Relaxed structures from a DFT study of SiH2(NEt2)2 adsorbed on amorphous Al2O3 with 7.2 OH per nm²

They can include metastable forms and reference structures, such as a clean host or a free molecule. Learned potentials proposed many of the starting structures, and made any amorphous part.

A slab (Al72C8H50N2O122Si), relaxed in r2SCAN+rVV10 with the first 104 atoms held:
255
Lattice="14.9465 0 0 -0.4733 14.8365 0 0 0 36" pbc="T T F"
H 10.179 3.767 5
H 2.469 11.185 5
H 1.038 0.044 5.199
H 8.275 7.462 5.199
H 3.041 3.541 5.731
H 10.277 10.959 5.731
O 0.355 0.411 5.761
O 10.582 3.503 5.829
O 7.592 7.829 5.761
O 2.872 10.921 5.829
H 12.92 3.476 6.071
H 5.21 10.895 6.071
O 3.419 3.941 6.52
O 10.655 11.36 6.52
H 5.532 0.909 6.611
H 12.769 8.327 6.611
O 12.959 4.206 6.703
H 6.51 6.627 6.696
O 5.249 11.624 6.703
H 13.746 14.045 6.696
O 0.907 3.279 6.923
O 9.609 5.759 6.856
O 8.144 10.697 6.923
O 1.899 13.177 6.856
O 2.869 1.349 7.008
O 5.553 1.782 7.013
O 10.105 8.767 7.008
O 12.79 9.2 7.013
O 9.796 0.95 7.106
Al 0.861 1.464 7.097
Al 9.611 2.621 7.104
O 7.967 3.343 7.13
Al 11.228 4.802 7.081
O 2.086 8.368 7.106
Al 8.097 8.883 7.097
Al 1.901 10.039 7.104
O 0.257 10.761 7.13
Al 3.518 12.22 7.081
O 6.423 5.827 7.281
O 13.659 13.245 7.281
Al 8.091 5.105 7.485
Al 0.382 12.523 7.485
Al 4.02 2.601 7.626
O 11.853 6.381 7.639
Al 11.257 10.019 7.626
O 4.143 13.8 7.639
O 14.057 1.818 7.656
O 6.348 9.236 7.656
Al 2.06 4.405 7.78
Al 10.14 7.227 7.85
Al 9.296 11.824 7.78
Al 2.43 14.646 7.85
Al 14.329 3.701 7.858
Al 6.62 11.12 7.858
O 3.364 5.818 8.201
O 10.601 13.236 8.201
Al 6.812 2.434 8.336
O 10.482 3.667 8.326
Al 14.049 9.853 8.336
O 2.772 11.086 8.326
Al 10.332 0.011 8.432
O 1.192 0.202 8.424
Al 2.622 7.429 8.432
O 8.428 7.62 8.424
O 5.396 3.583 8.509
O 0.506 5.039 8.528
Al 5.085 5.312 8.5
O 12.633 11.001 8.509
O 7.743 12.458 8.528
Al 12.322 12.73 8.5
O 2.82 3.28 8.972
O 10.057 10.698 8.972
Al 12.64 7.015 9.114
Al 4.93 14.433 9.114
O 6.635 0.832 9.174
Al 13.199 1.683 9.16
O 8.344 5.219 9.245
O 13.872 8.251 9.174
Al 5.489 9.102 9.16
O 0.634 12.637 9.245
O 11.574 0.961 9.329
O 3.864 8.38 9.329
O 13.266 3.426 9.36
O 5.556 10.844 9.36
O 3.74 0.205 9.503
O 10.977 7.623 9.503
O 8.234 2.634 9.619
O 0.524 10.053 9.619
Al 7.493 6.851 9.739
O 1.411 7.275 9.674
Al -0.216 14.27 9.739
O 8.648 14.694 9.674
Al 9.451 3.925 9.782
Al 1.741 11.344 9.782
O 5.783 6.028 9.955
O 13.02 13.446 9.955
O 13.334 5.786 10.122
O 5.624 13.205 10.122
Al 0.323 5.853 10.183
Al 7.559 13.271 10.183
O 14.385 0.993 10.252
O 6.675 8.411 10.252
Al 7.978 1.094 10.604
Al 0.268 8.512 10.604
Al 2.663 3.536 10.645
Al 9.883 10.973 10.645
Al 12.512 4.326 10.7
Al 4.812 11.745 10.717
O 3.007 11.9 10.945
O 10.708 4.471 10.953
Al 2.937 0.388 11.086
Al 11.058 0.921 11.076
Al 10.174 7.832 11.086
Al 3.339 8.335 11.08
O 1.129 4.367 11.193
O 8.618 6.931 11.216
O 8.352 11.816 11.206
O 0.907 14.347 11.206
O 9.559 1.721 11.534
O 4 4.33 11.505
O 11.237 11.755 11.491
O 2.838 2.077 11.574
O 0.143 6.919 11.619
O 1.845 9.122 11.567
O 10.045 9.519 11.583
O 7.363 14.346 11.644
O 6.597 1.697 11.726
O 12.365 2.055 11.659
Al 5.178 5.749 11.684
O 4.66 9.447 11.657
Al 12.427 13.164 11.681
O 13.882 9.117 11.777
Al 13.952 1.239 11.899
Al 6.253 8.652 11.899
O 10.984 14.338 12.042
O 3.714 6.909 12.054
O 11.376 7.199 12.182
O 3.656 14.556 12.198
O 6.639 4.764 12.321
O 13.902 12.189 12.314
O 12.706 4.539 12.511
O 6.227 7.06 12.529
O 5.025 11.927 12.521
O 13.466 14.482 12.524
Al 5.404 0.787 12.741
Al 7.811 6.281 12.71
Al 0.108 13.704 12.703
Al 6.638 3.1 12.802
Al 10.842 4.871 12.806
Al 12.658 8.216 12.782
Al 13.899 10.535 12.838
Al 3.226 12.362 12.813
Al 0.683 3.849 12.873
Al 7.87 11.306 12.886
O 14.49 2.512 12.965
O 6.815 9.904 12.963
Al 10.904 10.861 13.039
Al 3.665 3.439 13.053
Al 9.502 2.059 13.276
O 9.109 5.157 13.334
Al 0.34 6.894 13.323
Al 1.791 9.503 13.307
O 1.454 12.627 13.344
Al 7.602 14.303 13.349
Al 4.836 10.229 13.415
O 5.049 2.44 13.484
Al 12.566 2.803 13.462
O 10.806 3.18 13.533
O 12.3 9.883 13.497
O 3.09 10.637 13.528
H 1.052 11.717 13.648
H 8.699 4.26 13.65
O 9.572 0.334 13.786
O 8.069 2.885 13.756
O 2.051 3.114 13.784
O 0.114 5.215 13.804
O 0.384 10.372 13.803
O 9.276 10.594 13.779
O 1.278 0.044 13.918
O 3.952 5.086 13.914
Al 3.494 6.986 13.923
O 13.624 7.226 13.919
O 8.548 7.449 13.938
O 1.784 7.769 13.876
O 11.249 12.508 13.89
O 7.303 12.652 13.871
Al 10.78 14.404 13.917
O 5.958 14.798 13.992
Al 13.17 5.446 14.089
O 4.575 8.514 14.137
O 12.346 1.106 14.176
O 11.391 5.76 14.339
O 3.712 13.196 14.408
Al 1.495 1.633 14.645
Al 8.75 9.08 14.592
Al 5.487 12.837 14.55
O 13.112 3.81 14.943
H 4.006 5.037 14.886
Al 9.887 6.556 14.854
H 11.316 12.449 14.859
Al 2.111 13.918 14.854
H 12.834 0.951 14.994
O 5.408 11.05 14.96
H 4.809 8.456 15.072
O 10.296 8.352 15.267
O 2.934 0.848 15.42
H 13.909 3.408 15.352
H 6.2 10.615 15.35
H 5.971 3.94 15.521
H 8.137 0.11 15.577
H 3.796 1.146 15.745
O 3.575 6.703 15.693
O 10.799 14.057 15.669
O 0.258 2.171 15.751
O 7.594 9.572 15.799
Si 6.718 0.456 15.89
H 5.278 0.844 15.869
H 10.936 8.695 15.89
H 7.886 12.913 16.247
H 8.698 3.163 16.281
O 9.228 5.892 16.299
H 2.934 7.136 16.254
H 1.345 12.261 16.34
O 1.414 13.211 16.259
H 10.382 14.664 16.279
N 5.887 13.538 16.413
H 9.18 1.499 16.542
H 7.404 8.945 16.499
H 0.255 1.8 16.634
C 6.152 4.124 16.584
H 7.089 4.677 16.667
H 9.675 5.151 16.709
N 7.159 1.841 16.829
C 8.544 2.296 16.936
H 4.022 11.485 16.913
H 3.888 13.976 16.897
H 5.352 4.765 16.963
C 7.083 12.838 16.98
H 6.853 11.775 17.074
H 5.193 2.325 17.274
C 6.177 2.797 17.335
C 4.732 13.476 17.366
C 4.294 12.085 17.781
H 7.756 14.46 18.25
H 5.063 11.553 18.344
C 7.565 13.386 18.313
H 4.987 14.068 18.253
C 8.989 2.644 18.351
H 10.064 2.844 18.362
H 6.351 2.978 18.402
H 3.414 12.182 18.419
H 8.499 12.891 18.584
H 8.486 3.536 18.727
H 8.79 1.825 19.046
H 6.853 13.216 19.12

A slab (Al72H28O122), relaxed in r2SCAN+rVV10 with the first 104 atoms held:
222
Lattice="14.9465 0 0 -0.4733 14.8365 0 0 0 29" pbc="T T F"
H 10.179 3.767 5
H 2.469 11.185 5
H 1.038 0.044 5.199
H 8.275 7.462 5.199
H 3.041 3.541 5.731
H 10.277 10.959 5.731
O 0.355 0.411 5.761
O 10.582 3.503 5.829
O 7.592 7.829 5.761
O 2.872 10.921 5.829
H 12.92 3.476 6.071
H 5.21 10.895 6.071
O 3.419 3.941 6.52
O 10.655 11.36 6.52
H 5.532 0.909 6.611
H 12.769 8.327 6.611
O 12.959 4.206 6.703
H 6.51 6.627 6.696
O 5.249 11.624 6.703
H 13.746 14.045 6.696
O 0.907 3.279 6.923
O 9.609 5.759 6.856
O 8.144 10.697 6.923
O 1.899 13.177 6.856
O 2.869 1.349 7.008
O 5.553 1.782 7.013
O 10.105 8.767 7.008
O 12.79 9.2 7.013
O 9.796 0.95 7.106
Al 0.861 1.464 7.097
Al 9.611 2.621 7.104
O 7.967 3.343 7.13
Al 11.228 4.802 7.081
O 2.086 8.368 7.106
Al 8.097 8.883 7.097
Al 1.901 10.039 7.104
O 0.257 10.761 7.13
Al 3.518 12.22 7.081
O 6.423 5.827 7.281
O 13.659 13.245 7.281
Al 8.091 5.105 7.485
Al 0.382 12.523 7.485
Al 4.02 2.601 7.626
O 11.853 6.381 7.639
Al 11.257 10.019 7.626
O 4.143 13.8 7.639
O 14.057 1.818 7.656
O 6.348 9.236 7.656
Al 2.06 4.405 7.78
Al 10.14 7.227 7.85
Al 9.296 11.824 7.78
Al 2.43 14.646 7.85
Al 14.329 3.701 7.858
Al 6.62 11.12 7.858
O 3.364 5.818 8.201
O 10.601 13.236 8.201
Al 6.812 2.434 8.336
O 10.482 3.667 8.326
Al 14.049 9.853 8.336
O 2.772 11.086 8.326
Al 10.332 0.011 8.432
O 1.192 0.202 8.424
Al 2.622 7.429 8.432
O 8.428 7.62 8.424
O 5.396 3.583 8.509
O 0.506 5.039 8.528
Al 5.085 5.312 8.5
O 12.633 11.001 8.509
O 7.743 12.458 8.528
Al 12.322 12.73 8.5
O 2.82 3.28 8.972
O 10.057 10.698 8.972
Al 12.64 7.015 9.114
Al 4.93 14.433 9.114
O 6.635 0.832 9.174
Al 13.199 1.683 9.16
O 8.344 5.219 9.245
O 13.872 8.251 9.174
Al 5.489 9.102 9.16
O 0.634 12.637 9.245
O 11.574 0.961 9.329
O 3.864 8.38 9.329
O 13.266 3.426 9.36
O 5.556 10.844 9.36
O 3.74 0.205 9.503
O 10.977 7.623 9.503
O 8.234 2.634 9.619
O 0.524 10.053 9.619
Al 7.493 6.851 9.739
O 1.411 7.275 9.674
Al -0.216 14.27 9.739
O 8.648 14.694 9.674
Al 9.451 3.925 9.782
Al 1.741 11.344 9.782
O 5.783 6.028 9.955
O 13.02 13.446 9.955
O 13.334 5.786 10.122
O 5.624 13.205 10.122
Al 0.323 5.853 10.183
Al 7.559 13.271 10.183
O 14.385 0.993 10.252
O 6.675 8.411 10.252
Al 7.978 1.094 10.604
Al 0.268 8.512 10.604
Al 2.665 3.558 10.642
Al 9.9 10.976 10.642
Al 12.505 4.333 10.705
Al 4.803 11.744 10.703
O 10.702 4.45 10.957
O 2.996 11.88 10.956
Al 2.942 0.415 11.089
Al 11.054 0.913 11.08
Al 10.183 7.835 11.092
Al 3.343 8.337 11.084
O 1.13 4.374 11.194
O 8.621 6.953 11.201
O 8.364 11.798 11.192
O 0.913 14.353 11.21
O 4.014 4.334 11.504
O 11.243 11.761 11.499
O 9.55 1.699 11.566
O 2.824 2.105 11.58
O 0.15 6.917 11.621
O 1.844 9.118 11.569
O 10.066 9.527 11.582
O 7.381 14.338 11.619
O 12.359 2.031 11.672
Al 5.192 5.757 11.685
O 4.656 9.456 11.666
Al 12.425 13.165 11.69
O 6.674 1.688 11.807
O 13.885 9.112 11.777
Al 13.956 1.236 11.898
Al 6.255 8.649 11.902
O 3.724 6.916 12.063
O 10.951 14.335 12.069
O 11.39 7.205 12.179
O 3.679 14.624 12.176
O 6.656 4.767 12.302
O 13.892 12.188 12.315
O 12.696 4.521 12.514
O 6.239 7.054 12.525
O 4.989 11.951 12.512
O 13.468 14.482 12.533
Al 7.855 6.301 12.719
Al 0.114 13.706 12.708
Al 5.427 0.781 12.8
Al 6.609 3.131 12.798
Al 10.809 4.87 12.831
Al 12.665 8.208 12.795
Al 13.892 10.531 12.83
Al 3.127 12.268 12.815
Al 0.68 3.838 12.872
Al 7.924 11.252 12.872
O 14.489 2.502 12.963
Al 3.66 3.43 13.047
O 6.769 9.935 12.956
Al 10.911 10.841 13.039
Al 9.519 2.041 13.296
Al 0.341 6.872 13.325
Al 1.778 9.469 13.312
O 1.403 12.581 13.349
Al 7.574 14.282 13.321
O 9.146 5.242 13.366
O 5.066 2.458 13.497
Al 12.561 2.794 13.461
O 12.311 9.88 13.499
Al 4.857 10.203 13.46
O 3.095 10.586 13.54
O 10.796 3.168 13.551
H 0.976 11.66 13.661
O 8.092 2.986 13.797
O 2.051 3.116 13.792
H 8.498 3.943 13.818
O 0.109 5.198 13.805
O 0.38 10.361 13.797
O 9.299 10.552 13.79
O 7.344 12.614 13.803
O 1.334 0.046 13.916
O 9.477 0.345 13.884
O 3.959 5.074 13.911
Al 3.505 6.976 13.933
O 13.634 7.217 13.923
O 8.505 7.516 13.936
O 1.79 7.749 13.88
O 11.218 12.503 13.905
Al 10.741 14.389 13.937
O 5.921 14.633 13.93
Al 13.159 5.434 14.098
Al 5.453 12.846 14.097
O 12.299 1.091 14.18
O 4.606 8.508 14.175
O 3.68 13.172 14.337
O 11.407 5.744 14.359
Al 1.53 1.633 14.658
Al 8.794 9.072 14.682
Al 9.816 6.473 14.786
O 13.121 3.78 14.944
H 3.988 5.026 14.884
O 5.408 11.206 14.945
H 11.265 12.436 14.875
Al 2.151 13.929 14.858
H 12.591 0.996 15.095
H 4.933 8.386 15.075
H 13.925 3.394 15.349
O 10.305 8.279 15.3
H 6.219 10.827 15.349
O 3.038 0.875 15.365
O 3.59 6.665 15.691
O 10.789 14.087 15.693
O 0.343 2.176 15.801
O 7.624 9.667 15.824
H 10.898 8.515 16.012
H 3.558 1.135 16.125
O 9.132 5.883 16.256
H 3.018 7.146 16.287
O 1.463 13.293 16.294
H 10.199 14.558 16.28
H 1.572 12.376 16.537
H 0.166 1.638 16.575
H 9.45 5.067 16.639
H 7.423 9.124 16.588

The free adsorbate (C8H22N2Si), relaxed in r2SCAN+rVV10:
33
C8H22N2Si
Si -0.275 0.298 -1.254
H 0.807 0.36 -2.269
H -1.597 0.782 -1.72
C 1.074 -2.461 0.708
C 0.649 -2.243 -0.742
N -0.508 -1.371 -0.909
C -1.753 -1.839 -0.311
C -2.225 -3.18 -0.857
H 1.275 -1.506 1.199
H 0.301 -2.977 1.28
H 1.979 -3.069 0.754
H 1.478 -1.8 -1.3
H 0.454 -3.214 -1.213
H -1.675 -1.904 0.785
H -2.517 -1.083 -0.516
H -1.548 -3.991 -0.586
H -2.298 -3.146 -1.946
H -3.207 -3.425 -0.451
C 2.26 2.795 -0.324
C 1.641 1.55 0.303
N 0.225 1.376 -0.009
C -0.71 1.753 1.041
C -0.706 3.238 1.377
H 1.752 3.7 0.008
H 2.178 2.746 -1.41
H 3.318 2.876 -0.063
H 2.206 0.674 -0.039
H 1.764 1.575 1.393
H -1.715 1.466 0.714
H -0.509 1.177 1.959
H 0.259 3.552 1.778
H -0.915 3.834 0.487
H -1.464 3.458 2.132
